Relaxed surfaces of NaSr3LaTi5O15 (I-42m)

Miller indices refer to the conventional cell with roughly a = 5.5 Å, c = 39.4 Å. A slab's termination, or an adsorbate's site, needn't be the most stable one. Unless it was free, the lattice is the bulk crystal's, which may come from another functional.

A (100) slab (8 La, 8 Na, 120 O, 24 Sr and 40 Ti atoms), relaxed in r2SCAN:
200
Lattice="5.485 0 0 0 39.1077 0 0 0 26.382" pbc="T T F"
O 4.357 17.578 7.999
O 1.128 21.53 7.999
O 4.357 1.969 8.054
O 1.094 5.939 8.111
O 4.463 9.834 8.131
O 1.111 13.572 8.057
O 4.374 25.536 8.057
O 1.022 29.274 8.131
O 4.391 33.168 8.111
O 1.128 37.138 8.054
Sr 0 0 9.043
Sr 5.472 3.944 9.022
Na 5.456 7.817 8.972
O 2.698 11.669 8.999
Sr 0.015 15.605 8.976
O 2.747 15.601 9.039
Sr 0 19.554 8.974
O 2.742 19.554 9.03
O 2.738 23.507 9.039
Sr 5.47 23.502 8.976
O 2.787 27.438 8.999
Na 0.029 31.29 8.972
Sr 0.013 35.164 9.022
O 2.742 0 9.095
O 2.713 3.932 9.088
La 0.091 11.673 9.105
Ti 2.998 17.587 9.105
Ti 2.487 21.521 9.105
La 5.394 27.434 9.105
O 2.772 35.176 9.088
Ti 2.997 1.972 9.158
Ti 2.457 5.924 9.157
O 2.851 7.815 9.207
Ti 3.051 9.732 9.187
Ti 2.533 13.651 9.165
Ti 2.952 25.457 9.165
Ti 2.434 29.376 9.187
O 2.634 31.293 9.207
Ti 3.028 33.184 9.157
Ti 2.488 37.136 9.158
O 4.411 13.601 10.072
O 1.125 17.581 10.136
O 4.36 21.526 10.136
O 1.074 25.507 10.072
O 1.129 1.965 10.216
O 1.126 9.705 10.177
O 4.359 29.403 10.177
O 4.356 37.143 10.216
O 4.353 5.835 10.277
O 1.132 33.272 10.277
O 3.908 1.971 10.728
O 1.618 13.646 10.691
O 3.889 17.587 10.673
O 1.596 21.521 10.673
O 3.867 25.462 10.691
O 1.577 37.137 10.728
O 1.629 5.923 10.807
O 3.877 9.832 10.794
O 1.608 29.276 10.794
O 3.856 33.185 10.807
O 5.464 15.616 11.736
Ti 0.116 17.588 11.731
O 0 19.554 11.737
Ti 5.369 21.52 11.731
O 0.021 23.491 11.736
O 0 0 11.831
Ti 0.127 1.964 11.802
Ti 5.38 5.884 11.784
Ti 0.161 9.755 11.784
O 0.077 11.712 11.773
Ti 5.371 13.649 11.784
Sr 2.743 15.619 11.839
Sr 2.742 19.554 11.826
Sr 2.742 23.489 11.839
Ti 0.113 25.459 11.784
O 5.408 27.396 11.773
Ti 5.323 29.353 11.784
Ti 0.105 33.223 11.784
Ti 5.358 37.144 11.802
Sr 2.742 0 11.88
O 0.035 3.92 11.865
Sr 2.752 3.908 11.869
La 2.801 7.839 11.871
O 5.422 7.83 11.867
Na 2.75 11.725 11.896
Na 2.735 27.383 11.896
O 0.063 31.278 11.867
La 2.684 31.269 11.871
Sr 2.733 35.2 11.869
O 5.45 35.187 11.865
O 1.646 9.728 12.924
O 3.942 13.629 12.924
O 1.543 25.478 12.924
O 3.839 29.379 12.924
O 1.541 1.945 13.03
O 3.881 5.875 12.993
O 1.529 17.583 12.951
O 3.956 21.525 12.951
O 1.604 33.233 12.993
O 3.944 37.163 13.03
O 4.271 1.971 13.431
O 1.139 13.679 13.389
O 4.283 17.609 13.352
O 1.202 21.499 13.352
O 4.346 25.429 13.389
O 1.214 37.137 13.431
O 1.2 5.925 13.458
O 4.389 9.826 13.458
O 1.096 29.282 13.458
O 4.285 33.183 13.458
Sr 0 3.935 14.543
Na 0.008 7.829 14.486
La 0.058 11.715 14.511
O 2.68 11.724 14.515
Sr 0.009 15.646 14.513
O 2.777 15.634 14.517
Sr 0 19.554 14.502
O 2.708 23.474 14.517
Sr 5.476 23.462 14.513
O 2.805 27.384 14.515
La 5.427 27.393 14.511
Na 5.477 31.279 14.486
Sr 0 35.173 14.543
Sr 0 0 14.556
O 2.742 0 14.645
O 2.722 3.938 14.646
Ti 2.629 5.905 14.598
O 2.819 7.842 14.609
Ti 2.904 9.799 14.598
Ti 2.637 13.669 14.598
Ti 2.869 17.59 14.58
O 2.742 19.554 14.551
Ti 2.616 21.518 14.58
Ti 2.848 25.438 14.598
Ti 2.581 29.309 14.598
O 2.666 31.266 14.609
Ti 2.856 33.203 14.598
O 2.763 35.17 14.646
Ti 2.859 1.966 14.651
Ti 2.626 37.142 14.651
O 1.134 9.722 15.588
O 4.372 13.631 15.575
O 1.113 25.477 15.575
O 4.351 29.385 15.588
O 1.147 1.967 15.709
O 4.36 5.908 15.691
O 1.165 17.583 15.654
O 4.32 21.525 15.654
O 1.125 33.199 15.691
O 4.338 37.141 15.709
O 1.611 13.719 16.105
O 3.874 25.389 16.105
O 3.868 1.973 16.246
O 3.868 9.849 16.205
O 3.872 17.589 16.166
O 1.613 21.519 16.166
O 1.617 29.259 16.205
O 1.617 37.135 16.246
O 1.669 5.953 16.31
O 3.816 33.155 16.31
Ti 5.275 5.903 17.217
Ti 0.308 9.822 17.195
O 0.109 11.739 17.175
Ti 5.2 13.63 17.225
Ti 0.254 17.582 17.224
Ti 5.231 21.526 17.224
Ti 0.285 25.478 17.225
O 5.376 27.368 17.175
Ti 5.177 29.285 17.195
Ti 0.21 33.205 17.217
Ti 0.255 1.967 17.277
O 0.005 3.953 17.343
La 2.833 7.881 17.277
O 5.455 15.622 17.293
O 0 19.554 17.287
Sr 2.742 19.554 17.339
O 0.03 23.485 17.293
La 2.652 31.227 17.277
O 5.48 35.155 17.343
Ti 5.23 37.141 17.277
O 0 0 17.352
Sr 2.742 0 17.408
Sr 2.758 3.948 17.406
O 5.44 7.884 17.383
Na 2.714 11.737 17.409
Sr 2.73 15.61 17.36
Sr 2.755 23.498 17.36
Na 2.771 27.371 17.409
O 0.045 31.223 17.383
Sr 2.727 35.159 17.406
O 3.853 5.982 18.325
O 1.72 9.72 18.251
O 3.836 13.614 18.271
O 1.615 17.584 18.328
O 3.87 21.523 18.328
O 1.649 25.493 18.271
O 3.765 29.388 18.251
O 1.632 33.126 18.325
O 1.614 1.976 18.383
O 3.87 37.132 18.383

A (001) slab (2 La, 2 Na, 30 O, 6 Sr and 10 Ti atoms), relaxed in r2SCAN with the first 20 atoms held:
50
Lattice="5.485 0 0 0 5.485 0 0 0 33.2885" pbc="T T F"
Ti 2.742 0 13.65
O 4.317 1.168 13.634
Ti 0 2.742 13.65
O 1.168 4.317 13.634
O 1.518 1.518 13.658
O 3.967 3.967 13.658
Sr 0 0 15.641
O 2.742 0 15.619
O 0 2.742 15.619
Sr 2.742 2.742 15.613
Ti 2.742 0 17.586
O 1.257 1.257 17.592
O 3.999 1.486 17.582
Ti 0 2.742 17.586
O 1.486 3.999 17.582
O 4.228 4.228 17.592
Sr 0 0 19.551
O 2.742 0 19.551
O 0 2.742 19.551
Sr 2.742 2.742 19.551
O 2.788 0.224 7.855
O 5.252 2.701 7.855
La 2.917 2.563 8.015
Na 0.11 5.367 8.068
O 1.616 3.868 9.618
Ti 0.06 2.675 9.736
Ti 2.807 5.419 9.735
O 1.116 1.142 9.788
O 4.342 4.369 9.795
O 3.853 1.631 9.911
O 0.049 2.805 11.717
O 2.675 5.437 11.717
Na 2.744 2.74 11.796
La 0.025 5.462 11.752
O 4.215 1.243 21.514
O 1.472 1.5 21.515
Ti 0.048 2.749 21.496
O 3.952 3.979 21.51
O 1.21 4.249 21.509
Ti 2.79 5.478 21.496
O 5.463 2.747 23.482
O 2.721 5.481 23.482
Sr 0.027 0.004 23.601
Sr 2.77 2.739 23.601
Ti 0.066 2.743 25.334
Ti 2.808 5.484 25.334
O 1.305 1.364 25.424
O 4.048 1.379 25.424
O 1.323 4.105 25.429
O 4.065 4.123 25.429

A (110) slab (6 La, 6 Na, 90 O, 18 Sr and 30 Ti atoms), relaxed in r2SCAN with the first 50 atoms held:
150
Lattice="7.7569 0 0 -3.8785 19.5539 0 0 0 25.6696" pbc="T T F"
Sr 0 0 11.698
Sr 3.878 0 11.698
O 2.1 1.959 11.698
O 5.656 1.959 11.698
Sr 0 3.938 11.698
Sr 3.878 3.91 11.698
O 1.732 5.894 11.698
O 6.025 5.894 11.698
Na 0 7.823 11.698
La 3.878 7.841 11.698
O 2.273 9.762 11.698
O 5.484 9.762 11.698
La 0 11.712 11.698
Na 3.878 11.731 11.698
O -1.652 13.637 11.698
O 1.652 13.637 11.698
Sr 0 15.644 11.698
Sr 3.878 15.616 11.698
O -2.102 17.584 11.698
O 2.102 17.584 11.698
O 0 9.792 13.304
O 3.878 5.917 13.35
O 3.878 13.66 13.43
O 0 1.97 13.475
O 0 17.595 13.476
O 1.939 0 13.638
O 5.818 0 13.638
Ti 1.939 1.965 13.638
Ti 5.818 1.965 13.638
O 1.939 3.933 13.638
O 5.818 3.933 13.638
Ti 1.939 5.902 13.638
Ti 5.818 5.902 13.638
O 1.939 7.839 13.638
O 5.818 7.839 13.638
Ti -1.939 9.777 13.638
Ti 1.939 9.777 13.638
O -1.939 11.714 13.638
O 1.939 11.714 13.638
Ti -1.939 13.652 13.638
Ti 1.939 13.652 13.638
O -1.939 15.621 13.638
O 1.939 15.621 13.638
Ti -1.939 17.588 13.638
Ti 1.939 17.588 13.638
O 3.878 1.97 13.8
O 0 13.66 13.845
O 3.878 17.595 13.799
O 0 5.917 13.925
O 3.878 9.792 13.971
O 1.834 1.939 7.781
O 5.923 1.939 7.781
O 1.957 5.807 7.815
O 5.8 5.807 7.815
O -2.28 13.649 7.815
O 2.28 13.649 7.815
O -1.825 17.56 7.782
O 1.825 17.56 7.782
Sr 0 3.988 7.949
O -1.63 9.685 7.853
O 1.63 9.685 7.853
Sr 3.878 0.049 7.96
Sr 0 0.109 7.971
Sr 3.878 4.073 7.968
Sr 3.878 15.691 7.959
Sr 0 15.762 7.963
Na 3.878 7.807 8.089
La 0 8 8.055
Na 0 11.59 8.094
La 3.878 11.922 8.054
O 3.878 9.984 9.445
O 0 13.818 9.507
O 3.878 2.083 9.593
O 0 6.086 9.598
O 3.878 17.706 9.599
Ti 1.94 2.022 9.681
Ti 5.817 2.022 9.681
O 1.81 3.917 9.748
O 5.947 3.917 9.748
Ti 1.932 5.937 9.706
Ti 5.825 5.937 9.706
O 2.125 7.838 9.744
O 5.632 7.838 9.744
Ti 1.957 9.808 9.722
Ti 5.8 9.808 9.722
O -1.778 11.724 9.727
O 1.778 11.724 9.727
Ti -1.915 13.704 9.715
Ti 1.915 13.704 9.715
O -2.058 15.614 9.744
O 2.058 15.614 9.744
Ti -1.945 17.643 9.692
Ti 1.945 17.643 9.692
O -1.829 19.544 9.724
O 1.829 19.544 9.724
O 0 1.839 9.844
O 0 17.476 9.847
O 3.878 5.754 9.915
O 0 9.601 10.04
O 3.878 13.48 9.959
O 1.803 1.969 15.615
O 5.954 1.969 15.615
O 2.165 5.901 15.596
O 5.591 5.901 15.596
O -1.622 9.797 15.589
O 1.622 9.797 15.589
O -2.164 13.677 15.601
O 2.164 13.677 15.601
O -1.795 17.602 15.613
O 1.795 17.602 15.613
Sr 3.878 0.003 15.728
Sr 0 3.911 15.734
Sr 3.878 3.863 15.682
La 0 7.761 15.719
La 3.878 11.671 15.726
Sr 0 15.584 15.68
Sr 3.878 15.644 15.726
Sr 3.878 19.517 15.712
Na 3.878 7.827 15.815
Na 0 11.715 15.809
O 0 5.95 17.297
O 3.878 9.829 17.281
Ti 2.029 5.826 17.421
Ti 5.728 5.826 17.421
Ti -1.874 9.724 17.402
Ti 1.874 9.724 17.402
Ti -1.943 13.611 17.428
Ti 1.943 13.611 17.428
O 1.927 0.055 17.517
O 5.83 0.055 17.517
Ti 1.913 1.895 17.456
Ti 5.844 1.895 17.456
O 3.878 2 17.462
O 1.948 3.989 17.504
O 5.809 3.989 17.504
O 1.865 7.881 17.475
O 5.891 7.881 17.475
O -2.023 11.764 17.478
O 2.023 11.764 17.478
O 0 13.692 17.45
O -1.917 15.679 17.501
O 1.917 15.679 17.501
Ti -1.909 17.524 17.451
Ti 1.909 17.524 17.451
O 3.878 17.619 17.46
O 0 2.026 17.675
O 3.878 13.726 17.654
O 0 17.658 17.679
O 3.878 5.946 17.777
O 0 9.827 17.756

A (101) slab (4 La, 4 Na, 60 O, 12 Sr and 20 Ti atoms), relaxed in r2SCAN with the first 43 atoms held:
100
Lattice="5.485 0 0 -2.7425 19.7453 0 0 0 28.2994" pbc="T T F"
O 4.26 4.905 11.883
Sr 0 14.73 12.024
O 2.742 14.708 12.021
O 1.574 4.879 12.232
O 1.135 8.778 12.336
Ti 2.742 16.656 12.294
Sr 0 18.603 12.567
O 2.742 18.603 12.567
Ti 0 0.804 12.84
O 3.878 8.682 12.799
O -1.168 12.581 12.902
Sr 2.742 2.73 13.11
O 0 2.752 13.114
O 1.518 12.555 13.252
Ti 0 4.702 13.387
O 1.257 16.488 13.54
O 0 6.621 13.656
La 2.742 6.623 13.656
O -1.486 16.445 13.765
Ti 0 8.539 13.925
O 1.485 0.623 14.084
O 0 10.458 14.194
Na 2.742 10.475 14.197
O 4.229 0.602 14.313
O 3.911 4.555 14.546
Ti 0 12.377 14.463
O 0 14.327 14.737
Sr 2.742 14.322 14.736
O 1.225 4.483 14.889
O 1.607 8.367 15.048
Ti 0 16.275 15.01
O 0 18.222 15.283
Sr 2.742 18.222 15.283
O -1.135 8.331 15.519
Ti 2.742 0.423 15.556
O -1.518 12.215 15.677
Sr 0 2.376 15.83
O 2.742 2.371 15.829
O 1.168 12.143 16.02
Ti 2.742 4.321 16.103
O 1.486 16.096 16.254
Na 0 6.223 16.37
O 2.742 6.24 16.372
O 0.301 12.552 7.746
O -1.683 17.187 8.56
O 4.341 1.359 9.088
Ti -0.021 13.343 9.149
O 0.178 15.238 9.106
Sr 2.682 15.17 9.341
O 1.106 5.239 9.621
Ti -0.257 17.118 9.573
O -0.025 19.005 9.787
Sr 2.71 19.037 9.83
Ti 2.961 1.239 10.151
O -1.599 13.071 10.161
O -1.034 9.199 10.274
O 2.713 3.138 10.353
Sr -0.032 3.199 10.385
O 1.154 12.925 10.567
Ti 2.474 5.117 10.656
O 1.608 16.911 10.743
Na -0.007 6.998 10.861
O 2.775 7.017 10.934
O -1.147 16.787 11.134
Ti 3.008 8.858 11.222
O 1.116 1.03 11.264
O 2.635 10.83 11.431
La 0.104 10.793 11.58
O 3.883 0.954 11.701
Ti 2.755 12.705 11.699
O -1.194 16.05 16.57
O 1.146 0.256 16.687
Ti 2.833 8.138 16.675
La 0.072 10.029 17.041
O 3.867 0.183 17.132
O 2.6 10.109 17.15
Ti 2.95 12.046 17.141
O 4.368 4.206 17.213
O 2.713 13.941 17.517
Sr -0.014 13.964 17.475
O 1.669 4.061 17.748
O 1.149 7.868 17.669
Ti 2.481 15.905 17.755
Sr -0.015 17.822 18.02
O 2.728 17.828 18.055
Ti 0.233 0.043 18.247
O 3.895 7.813 18.18
O -1.137 11.856 18.227
O -0.01 1.966 18.572
Sr 2.761 1.952 18.587
Ti -0.199 3.94 18.757
O 1.117 15.739 18.839
La 2.797 5.852 19.049
O 0.078 5.755 19.269
Ti 0.376 7.802 19.325
O -1.133 19.625 19.314
O -0.006 9.534 19.419
Na 3.103 9.573 19.599
O 3.832 3.806 19.805
O 1.862 7.584 20.293
